Relaxed point defects in NbNiP (Pnma)

Each is one defect in a periodic cell, named by the atoms that it adds and removes. Nearby atoms may have rearranged, and its site needn't be the most stable one. Unless it was free, the lattice is the bulk crystal's, which may come from another functional.

One interstitial He atom (HeNb16Ni16P16), relaxed in r2SCAN with the lattice free:
49
Lattice="-6.1023 -0.0002 7.1127 6.1254 7.1581 0.0204 -6.1255 7.158 -0.0202" pbc="T T T"
Ni -3.948 6.262 0.425
Ni -3.95 9.841 0.461
Ni 2.175 9.841 0.481
Ni 2.055 6.262 0.63
P -1.7 6.262 0.831
P -1.711 2.71 0.891
P -1.712 9.814 0.891
P 4.458 6.262 0.968
Nb 0.144 4.447 1.184
Nb -5.955 8.081 1.157
Nb 0.144 8.076 1.184
Nb 0.17 11.6 1.177
Nb -2.915 4.485 2.342
Nb -2.915 8.038 2.342
Nb 3.215 8.058 2.399
Nb -2.911 11.623 2.378
P -4.812 6.262 2.579
P -4.78 9.845 2.68
P 1.346 9.836 2.701
P 1.339 6.262 2.753
Ni -0.885 6.262 3.037
Ni -0.905 2.687 3.088
Ni -7.016 6.262 3.057
Ni -0.905 9.836 3.088
Ni -5.203 4.47 3.997
Ni -5.203 8.053 3.997
Ni -5.187 11.624 4.038
Ni 0.939 8.057 4.058
P -7.428 4.471 4.412
P -1.303 4.479 4.423
P -1.303 8.044 4.423
P -7.428 8.052 4.412
Nb -3.222 6.262 4.512
Nb -3.175 2.689 4.732
Nb -9.291 6.261 4.725
Nb -3.175 9.835 4.732
Nb -6.21 2.701 5.924
Nb -6.212 6.261 5.911
Nb -6.21 9.822 5.924
Nb -0.06 6.262 5.957
He -2.646 6.262 6.126
P -4.357 4.47 6.243
P -10.475 8.062 6.219
P -4.357 8.053 6.243
P -4.35 11.619 6.24
Ni -8.234 4.471 6.608
Ni -8.234 8.052 6.608
Ni -2.076 4.336 6.668
Ni -2.076 8.187 6.668

One Nb vacancy (Nb15Ni16P16), relaxed in r2SCAN:
47
Lattice="-6.1148 0 7.0574 -6.1148 0 -7.0574 6.1148 -7.1532 0" pbc="T T T"
P -1.655 -4.493 -6.188
Nb -2.909 -2.684 -4.705
P -4.789 -0.865 -4.439
Ni -0.895 -4.47 -4.023
Ni -7.01 -0.895 -4.023
Ni 0.89 -6.259 -3.108
Ni -5.194 -2.665 -3.052
P -1.337 -6.259 -2.696
P -7.441 -2.683 -2.665
P -1.326 -2.682 -2.665
Nb -3.19 -4.476 -2.333
Nb -9.305 -0.889 -2.333
Nb -3.202 -0.881 -2.343
Nb -6.251 -4.463 -1.173
Nb -0.136 -4.486 -1.185
Nb -6.251 -0.879 -1.185
P 1.733 -6.259 -0.857
P -4.385 -2.683 -0.851
P -4.454 -6.259 -0.777
Ni -2.174 -6.259 -0.461
Ni -8.259 -2.68 -0.468
Ni -2.144 -2.685 -0.468
Ni 3.976 -6.259 -0.405
Ni -3.98 -4.469 0.49
Ni 2.158 -4.468 0.478
Ni -10.095 -0.895 0.49
Ni -3.957 -0.897 0.478
P -1.732 -4.477 0.861
P -7.847 -0.888 0.861
P -1.655 -0.872 0.869
Nb 0.138 -6.259 1.186
Nb -5.977 -2.661 1.183
Nb 0.138 -2.704 1.183
Nb 3.178 -6.259 2.348
Nb -2.898 -6.259 2.383
Nb -2.909 -2.681 2.353
P -4.789 -4.5 2.619
P 1.343 -4.469 2.679
P -4.772 -0.896 2.679
Ni -0.902 -4.476 3.072
Ni -7.017 -0.889 3.072
Ni 0.931 -6.259 4.01
Ni -5.194 -2.7 4.006
P -1.314 -6.259 4.436
Nb -3.202 -4.484 4.715
Nb -6.251 -0.902 5.884
P -4.385 -2.681 6.207
